Relaxed structures from a DFT study of a free-standing (-111) film of 6 cation layers cut from monoclinic (P21/c) HfO2; bare, doped with 1 La for Hf and 1 F for O per 44 Å² cell

They can include metastable forms, forms that only their symmetry keeps from distorting, and reference structures, such as a clean host or a free molecule. Many lattices were held, and may come from another functional. Learned potentials proposed many of the starting structures, and made any amorphous part.

A film (1 F, 23 Hf, 1 La and 47 O atoms), relaxed in r2SCAN+rVV10:
72
Lattice="6.6928 0 0 3.2212 6.5086 0 0 0 32.2" pbc="T T F"
O 8.474 4.338 6.981
O 5.518 3.489 7.418
O 0.292 0.145 7.535
O 3.375 2.32 7.888
Hf 3.536 4.431 7.87
Hf 5.361 1.545 8.138
O 7.218 6.467 8.155
Hf 2.072 0.835 8.428
Hf 7.121 4.413 8.411
O 7.31 2.277 8.919
O 5.129 5.362 9.13
O 2.353 4.518 9.474
O 5.115 1.842 10.097
O 2.354 1.114 10.477
O 6.863 4.2 10.708
Hf 7.068 2.036 11.019
O 3.409 6.502 11.15
Hf 5.352 5.573 11.254
Hf 8.806 4.943 11.453
O 4.055 4.037 11.594
Hf 3.844 2.019 11.724
O 7.307 6.355 12.015
O 1.886 2.915 12.229
O 5.77 2.138 12.59
O 5.141 6.02 13.266
O 9.042 5.21 13.635
O 3.613 1.794 13.854
Hf 7.066 6.115 14.158
O 6.871 4.088 14.275
Hf 2.116 3.208 14.413
Hf 5.582 2.531 14.589
O 0.824 1.649 14.717
Hf 3.853 6.131 14.844
O 4.09 3.945 15.149
O 5.349 0.527 15.368
O 5.785 6.232 15.751
O 1.915 3.621 16.393
O 5.824 2.81 16.771
O 3.615 5.906 16.989
Hf 3.859 3.724 17.282
O 3.657 1.695 17.429
Hf 5.592 0.803 17.555
Hf 2.362 0.142 17.747
O 7.519 5.759 17.872
Hf 7.318 3.729 17.978
O 0.862 1.548 18.302
O 5.349 4.639 18.51
O 2.561 3.84 18.844
O 5.395 1.177 19.559
O 2.607 0.42 19.954
O 7.088 3.507 20.12
Hf 7.301 1.324 20.467
O 3.667 5.803 20.568
Hf 5.587 4.912 20.701
Hf 2.363 4.253 20.822
O 4.282 3.342 20.943
Hf 4.154 1.326 21.167
O 7.53 5.633 21.46
O 2.119 2.258 21.683
O 6.054 1.47 22.058
O 5.393 5.123 22.754
O 2.612 4.554 22.909
O 3.795 1.02 23.291
Hf 7.395 5.42 23.591
Hf 2.35 2.476 23.747
O 7.364 3.503 24.208
Hf 4.013 5.375 24.243
O 1.229 0.911 24.378
La 5.734 1.919 24.448
O 3.81 3.385 24.877
O 8.846 6.107 24.859
F 5.901 5.393 25.219

A film (1 F, 23 Hf, 1 La and 47 O atoms), relaxed in r2SCAN+rVV10:
72
Lattice="6.6928 0 0 3.2212 6.5086 0 0 0 32.3" pbc="T T F"
O 8.456 4.309 6.981
O 5.501 3.457 7.418
O 0.274 0.113 7.535
O 3.358 2.284 7.877
Hf 3.52 4.396 7.869
Hf 5.345 1.513 8.138
O 7.204 6.435 8.169
Hf 2.054 0.805 8.427
Hf 7.105 4.38 8.412
O 7.293 2.245 8.917
O 5.111 5.331 9.128
O 2.34 4.474 9.475
O 5.096 1.823 10.096
O 2.336 1.089 10.475
O 6.846 4.172 10.707
Hf 7.051 2.008 11.02
O 3.39 6.473 11.135
Hf 5.335 5.547 11.248
Hf 8.789 4.915 11.45
O 4.041 4.014 11.604
Hf 3.826 1.995 11.722
O 7.29 6.331 12.007
O 1.868 2.89 12.229
O 5.755 2.103 12.592
O 5.121 6.019 13.255
O 9.025 5.195 13.63
O 3.594 1.781 13.853
Hf 7.051 6.102 14.147
O 6.852 4.074 14.253
Hf 2.097 3.195 14.419
Hf 5.561 2.525 14.587
O 7.501 1.64 14.737
Hf 3.835 6.118 14.833
O 4.068 3.936 15.148
O 5.33 0.518 15.358
O 5.771 6.204 15.736
O 1.891 3.642 16.398
O 5.806 2.818 16.767
O 3.596 5.909 16.981
Hf 3.835 3.728 17.292
O 3.634 1.696 17.399
Hf 5.576 0.812 17.532
Hf 2.344 0.136 17.72
O 7.507 5.771 17.874
Hf 7.294 3.745 17.989
O 0.852 1.557 18.281
O 5.329 4.648 18.502
O 2.544 3.828 18.872
O 5.39 1.233 19.529
O 2.574 0.436 19.908
O 7.062 3.525 20.129
Hf 7.3 1.34 20.413
O 3.64 5.829 20.58
Hf 5.572 4.942 20.741
Hf 2.344 4.276 20.858
O 4.271 3.377 21.001
Hf 4.079 1.349 21.083
O 7.574 5.693 21.384
O 2.083 2.247 21.64
O 6.044 1.523 22.049
O 5.44 5.31 22.723
O 2.487 4.462 23.019
O 3.798 1.08 23.129
Hf 7.377 5.464 23.551
Hf 2.343 2.474 23.717
Hf 5.744 1.86 24.01
O 7.069 3.493 24.038
O 1.057 1.199 24.498
La 4.105 5.376 24.637
O 8.727 6.491 24.724
O 4.08 2.957 24.761
F 6.304 5.747 25.319

A film (1 F, 23 Hf, 1 La and 47 O atoms), relaxed in r2SCAN+rVV10:
72
Lattice="6.6928 0 0 3.2212 6.5086 0 0 0 32.5" pbc="T T F"
O 8.509 4.33 7.001
O 5.551 3.486 7.439
O 0.327 0.141 7.552
O 3.409 2.32 7.921
Hf 3.569 4.428 7.893
Hf 5.394 1.542 8.154
O 7.248 6.464 8.156
Hf 2.106 0.829 8.446
Hf 7.155 4.412 8.431
O 7.345 2.273 8.936
O 5.165 5.36 9.153
O 2.383 4.525 9.495
O 5.15 1.828 10.114
O 2.388 1.109 10.496
O 6.896 4.195 10.729
Hf 7.106 2.031 11.031
O 3.446 6.498 11.176
Hf 5.385 5.568 11.282
Hf 8.839 4.941 11.477
O 4.087 4.03 11.61
Hf 3.878 2.011 11.74
O 7.34 6.349 12.042
O 1.919 2.912 12.25
O 5.806 2.133 12.597
O 5.174 6.004 13.295
O 9.078 5.203 13.664
O 3.649 1.791 13.87
Hf 7.093 6.111 14.194
O 6.909 4.081 14.313
Hf 2.148 3.207 14.428
Hf 5.627 2.501 14.59
O 0.863 1.643 14.706
Hf 3.884 6.141 14.88
O 4.141 3.938 15.149
O 5.381 0.521 15.396
O 5.818 6.247 15.785
O 1.969 3.601 16.432
O 5.875 2.774 16.755
O 3.636 5.891 17.013
Hf 3.962 3.711 17.21
O 3.683 1.709 17.472
Hf 5.607 0.794 17.652
Hf 2.383 0.142 17.807
Hf 7.333 3.7 17.979
O 7.568 5.742 17.953
O 0.854 1.532 18.314
O 5.415 4.597 18.392
F 2.687 3.955 18.825
O 5.37 1.275 19.64
O 2.547 0.51 19.956
O 7.394 3.434 20.07
Hf 7.285 1.303 20.554
O 3.427 5.833 20.679
La 5.547 4.723 20.871
O 3.946 3.191 20.991
Hf 2.268 4.284 21.223
Hf 4.016 1.228 21.291
O 7.539 5.684 21.754
O 1.959 2.099 21.964
O 5.961 1.676 22.159
O 5.236 5.454 23.029
O 2.546 4.434 23.243
O 3.815 1.092 23.428
Hf 2.327 2.463 23.958
Hf 7.149 5.47 24.025
O 7.084 3.417 24.149
Hf 5.729 1.83 24.184
O 0.998 1.067 24.591
Hf 4.091 5.429 24.595
O 4.138 3.183 24.855
O 8.795 6.375 24.916
O 5.848 5.536 25.499

A film (1 F, 23 Hf, 1 La and 47 O atoms), relaxed in r2SCAN+rVV10:
72
Lattice="6.6928 0 0 3.2212 6.5086 0 0 0 32.4" pbc="T T F"
O 8.476 4.33 7.004
O 5.517 3.485 7.444
O 0.292 0.145 7.562
O 3.375 2.324 7.938
Hf 3.536 4.431 7.897
Hf 5.361 1.543 8.165
O 7.212 6.466 8.158
Hf 7.122 4.413 8.434
Hf 2.071 0.832 8.457
O 7.31 2.276 8.949
O 5.13 5.36 9.157
O 2.346 4.537 9.496
O 5.117 1.822 10.128
O 2.354 1.106 10.507
O 6.862 4.196 10.736
Hf 7.066 2.03 11.048
O 3.412 6.499 11.194
Hf 5.353 5.567 11.286
Hf 8.805 4.938 11.479
O 4.05 4.029 11.606
Hf 3.848 2.011 11.752
O 7.309 6.348 12.05
O 1.886 2.91 12.253
O 5.768 2.151 12.621
O 5.146 5.986 13.301
O 9.04 5.199 13.669
O 3.618 1.779 13.881
Hf 7.067 6.104 14.195
O 6.873 4.08 14.344
Hf 2.12 3.192 14.429
Hf 5.586 2.51 14.631
O 0.817 1.629 14.708
Hf 3.85 6.12 14.878
O 4.096 3.931 15.182
O 5.347 0.514 15.426
O 5.78 6.263 15.78
O 1.925 3.516 16.412
O 5.828 2.778 16.842
O 3.611 5.89 17.016
Hf 3.853 3.704 17.317
Hf 5.59 0.757 17.65
O 3.705 1.669 17.551
Hf 2.365 0.137 17.78
O 7.5 5.709 17.856
Hf 7.343 3.692 18.008
O 0.827 1.493 18.394
O 5.311 4.677 18.595
O 2.549 3.816 18.807
O 5.472 0.783 19.777
O 2.67 0.461 19.924
O 7.006 3.419 20.118
Hf 0.683 1.346 20.553
Hf 5.599 4.865 20.711
O 4.393 3.253 20.958
La 2.331 4.459 20.992
O 3.988 5.97 21.19
Hf 4.096 1.284 21.295
O 2.148 2.132 21.896
O 7.154 5.636 21.852
O 6.01 1.545 22.224
F 5.236 4.777 23.032
O 2.461 4.449 23.427
O 3.861 1.002 23.484
Hf 2.345 2.41 23.928
Hf 7.252 5.376 24.056
Hf 5.771 1.731 24.202
O 1.031 0.843 24.277
O 7.139 3.285 24.382
Hf 4.003 5.305 24.629
O 4.097 3.112 24.901
O 8.812 6.318 25.089
O 5.814 5.495 25.396

A film (1 F, 23 Hf, 1 La and 47 O atoms), relaxed in r2SCAN+rVV10:
72
Lattice="6.6928 0 0 3.2212 6.5086 0 0 0 32.3" pbc="T T F"
O 8.519 4.297 6.996
O 5.561 3.451 7.433
O 0.337 0.102 7.548
O 3.419 2.278 7.899
Hf 3.58 4.389 7.887
Hf 5.405 1.505 8.148
O 7.263 6.426 8.165
Hf 2.117 0.792 8.438
Hf 7.166 4.374 8.426
O 7.356 2.236 8.927
O 5.175 5.323 9.147
O 2.398 4.473 9.492
O 5.158 1.808 10.106
O 2.398 1.079 10.488
O 6.906 4.163 10.722
Hf 7.117 2 11.023
O 3.455 6.464 11.156
Hf 5.396 5.537 11.274
Hf 8.848 4.911 11.471
O 4.102 4.003 11.623
Hf 3.886 1.982 11.732
O 7.348 6.321 12.032
O 1.929 2.882 12.241
O 5.818 2.089 12.591
O 5.182 6.007 13.285
O 9.087 5.187 13.653
O 3.657 1.77 13.865
Hf 7.103 6.092 14.189
O 6.912 4.06 14.275
Hf 2.156 3.192 14.425
Hf 5.632 2.487 14.575
O 0.874 1.632 14.73
Hf 3.895 6.123 14.867
O 4.147 3.925 15.135
O 5.397 0.506 15.382
O 5.83 6.197 15.787
O 1.972 3.632 16.411
O 5.862 2.797 16.744
O 3.645 5.885 17.011
Hf 3.958 3.708 17.2
O 3.71 1.686 17.402
Hf 5.623 0.779 17.628
Hf 2.381 0.151 17.809
Hf 7.283 3.707 17.964
O 7.594 5.726 17.955
O 0.893 1.59 18.274
O 5.392 4.614 18.456
F 2.646 3.699 18.805
O 5.424 1.203 19.611
O 2.73 0.571 19.876
O 7.087 3.529 20.058
O 3.868 5.925 20.172
Hf 7.357 1.411 20.495
Hf 5.598 4.97 20.759
O 4.472 3.347 21.104
La 2.375 4.531 21.092
Hf 4.1 1.364 21.229
O 7.261 5.768 21.692
O 2.121 2.184 21.815
O 6.077 1.289 22.126
O 5.022 5.486 22.722
O 3.814 1.141 23.356
O 2.418 4.544 23.408
Hf 2.312 2.52 23.87
O 6.993 3.433 23.855
Hf 7.161 5.519 23.899
Hf 5.702 1.861 24.109
Hf 4.036 5.507 24.439
O 1.005 1.134 24.553
O 4.125 3.22 24.744
O 8.75 6.464 24.905
O 5.818 5.516 25.304

A film (1 F, 23 Hf, 1 La and 47 O atoms), relaxed in r2SCAN+rVV10:
72
Lattice="6.6928 0 0 3.2212 6.5086 0 0 0 32.5" pbc="T T F"
O 8.514 4.375 7.015
O 5.557 3.531 7.467
O 0.33 0.199 7.588
Hf 3.578 4.482 7.903
O 3.414 2.376 7.967
O 4.029 0.006 8.186
Hf 5.399 1.591 8.203
Hf 7.162 4.46 8.448
Hf 2.108 0.889 8.487
O 7.348 2.326 8.985
O 5.166 5.41 9.174
O 2.387 4.59 9.498
O 5.155 1.861 10.165
O 2.395 1.15 10.539
O 6.905 4.246 10.752
Hf 7.095 2.078 11.096
O 0.231 0.036 11.242
Hf 5.389 5.616 11.289
Hf 8.855 4.955 11.477
O 4.09 4.075 11.578
Hf 3.881 2.079 11.797
O 7.368 6.392 12.05
O 1.921 2.953 12.289
O 5.802 2.237 12.665
O 5.205 5.992 13.329
O 9.096 5.192 13.651
O 3.641 1.817 13.906
Hf 7.179 6.137 14.107
O 6.913 4.15 14.43
Hf 2.138 3.221 14.557
Hf 5.608 2.57 14.713
O 0.861 1.656 14.781
Hf 3.869 6.125 14.856
O 4.079 3.953 15.228
O 5.419 0.514 15.282
F 5.893 6.502 15.71
O 1.92 3.582 16.552
O 5.783 2.894 16.868
O 3.944 5.847 16.953
Hf 3.82 3.703 17.482
O 3.477 1.727 17.738
O 7.175 5.577 17.691
La 5.57 0.612 17.762
Hf 2.302 0.115 18.1
Hf 7.254 3.661 18.209
O 0.898 1.57 18.663
O 5.238 4.535 18.855
O 2.467 4.155 19.021
O 5.363 1.116 19.987
O 2.573 0.322 20.188
O 7.082 3.475 20.383
Hf 7.25 1.293 20.764
Hf 5.539 4.824 20.998
O 3.627 5.792 20.96
O 4.185 3.289 21.202
Hf 2.304 4.245 21.154
Hf 4.054 1.245 21.474
O 7.479 5.592 21.769
O 2.074 2.175 21.967
O 5.986 1.576 22.399
O 5.325 5.139 23.001
O 2.507 4.41 23.302
O 3.807 0.991 23.566
Hf 2.35 2.447 24.032
Hf 7.22 5.352 24.066
Hf 5.762 1.731 24.362
O 1.047 0.922 24.472
O 7.158 3.31 24.452
Hf 4.112 5.334 24.582
O 4.118 3.131 24.945
O 8.831 6.284 25.049
O 5.853 5.474 25.485

A film (1 F, 23 Hf, 1 La and 47 O atoms), relaxed in r2SCAN+rVV10:
72
Lattice="6.6928 0 0 3.2212 6.5086 0 0 0 32.4" pbc="T T F"
O 8.509 4.285 7.022
O 5.552 3.438 7.455
O 0.329 0.086 7.571
O 3.411 2.26 7.914
Hf 3.571 4.374 7.911
Hf 5.397 1.491 8.167
O 7.257 6.411 8.197
Hf 2.109 0.776 8.463
Hf 7.156 4.358 8.452
O 7.346 2.221 8.947
O 5.166 5.308 9.175
O 2.392 4.448 9.517
O 5.148 1.802 10.126
O 2.39 1.068 10.51
O 6.894 4.152 10.747
Hf 7.108 1.988 11.043
O 3.445 6.45 11.162
Hf 5.383 5.528 11.306
Hf 8.835 4.905 11.491
O 4.096 3.992 11.666
Hf 3.883 1.965 11.751
O 7.328 6.307 12.056
O 1.922 2.871 12.252
O 5.816 2.054 12.615
O 5.163 6.035 13.321
O 9.069 5.195 13.66
O 3.648 1.757 13.889
Hf 7.077 6.073 14.224
O 6.906 4.045 14.296
Hf 2.17 3.188 14.415
Hf 5.61 2.482 14.601
O 0.869 1.64 14.836
Hf 3.86 6.112 14.903
O 4.191 3.957 15.115
O 5.347 0.48 15.425
O 5.82 6.151 15.866
O 2.092 3.756 16.334
O 5.66 2.7 16.746
O 3.589 5.905 17.029
Hf 3.926 3.745 17.251
O 3.522 1.778 17.599
Hf 5.535 0.795 17.675
Hf 2.32 0.14 17.863
La 7.298 3.686 18.012
O 7.477 5.92 18.157
O 0.774 1.36 18.506
O 5.2 4.687 18.67
F 2.746 3.878 19.087
O 5.351 1.312 19.723
O 2.539 0.43 20.122
O 7.128 3.51 20.438
Hf 7.265 1.312 20.629
O 3.568 5.807 20.777
Hf 5.548 4.913 20.866
O 4.239 3.367 21.212
Hf 2.3 4.291 21.212
Hf 4.062 1.312 21.307
O 7.487 5.689 21.664
O 2.099 2.206 21.897
O 6.003 1.481 22.261
O 5.29 5.335 22.868
O 2.509 4.481 23.233
O 3.815 1.065 23.452
Hf 2.354 2.478 23.94
Hf 7.209 5.444 23.944
Hf 5.754 1.794 24.213
O 7.119 3.381 24.181
O 1.05 1.02 24.494
Hf 4.119 5.416 24.484
O 4.129 3.205 24.821
O 8.827 6.349 24.93
O 5.865 5.513 25.378

A film (1 F, 23 Hf, 1 La and 47 O atoms), relaxed in r2SCAN+rVV10:
72
Lattice="6.6928 0 0 3.2212 6.5086 0 0 0 32.3" pbc="T T F"
O 8.509 4.295 6.985
O 5.557 3.436 7.429
O 0.327 0.1 7.554
O 3.413 2.264 7.885
Hf 3.579 4.38 7.865
Hf 5.401 1.495 8.169
O 7.264 6.417 8.209
Hf 7.159 4.359 8.42
Hf 2.107 0.795 8.452
O 7.345 2.23 8.945
O 5.163 5.313 9.135
O 2.401 4.441 9.47
O 5.148 1.819 10.126
O 2.392 1.075 10.5
O 6.902 4.158 10.719
Hf 7.096 1.994 11.062
O 3.44 6.455 11.144
Hf 5.386 5.539 11.253
Hf 8.852 4.875 11.429
O 4.098 4.003 11.598
Hf 3.882 1.999 11.756
O 7.364 6.318 11.989
O 1.927 2.876 12.25
O 5.809 2.09 12.643
O 5.191 6.008 13.263
O 9.075 5.17 13.598
O 3.636 1.754 13.883
Hf 7.171 6.083 14.047
O 6.925 4.062 14.262
Hf 2.14 3.161 14.502
Hf 5.597 2.533 14.683
O 0.896 1.591 14.813
Hf 3.806 6.079 14.804
O 4.107 3.964 15.145
O 5.379 0.483 15.313
F 5.86 6.069 15.649
O 1.938 3.598 16.471
O 5.962 2.93 16.739
O 3.604 5.915 16.911
O 3.878 1.795 17.108
Hf 3.868 3.796 17.389
Hf 5.617 0.846 17.619
La 2.374 0.35 17.906
O 7.696 5.744 17.961
Hf 7.321 3.769 18.107
O 7.308 1.669 18.526
O 5.344 4.554 18.666
O 2.583 3.656 18.984
O 5.185 1.251 19.662
O 2.424 0.473 20.242
O 7.047 3.567 20.293
Hf 7.157 1.372 20.616
O 3.505 5.834 20.581
Hf 5.488 4.933 20.851
Hf 2.251 4.311 21.042
O 4.193 3.401 21.225
Hf 3.974 1.357 21.305
O 7.428 5.695 21.608
O 1.991 2.292 21.851
O 5.931 1.516 22.223
O 5.212 5.42 22.818
O 2.457 4.552 23.159
O 3.737 1.127 23.408
Hf 2.278 2.571 23.882
Hf 7.151 5.499 23.879
O 7.039 3.445 24.121
Hf 5.678 1.857 24.188
O 0.975 1.095 24.449
Hf 4.045 5.485 24.431
O 4.063 3.263 24.776
O 8.752 6.415 24.887
O 5.8 5.567 25.315
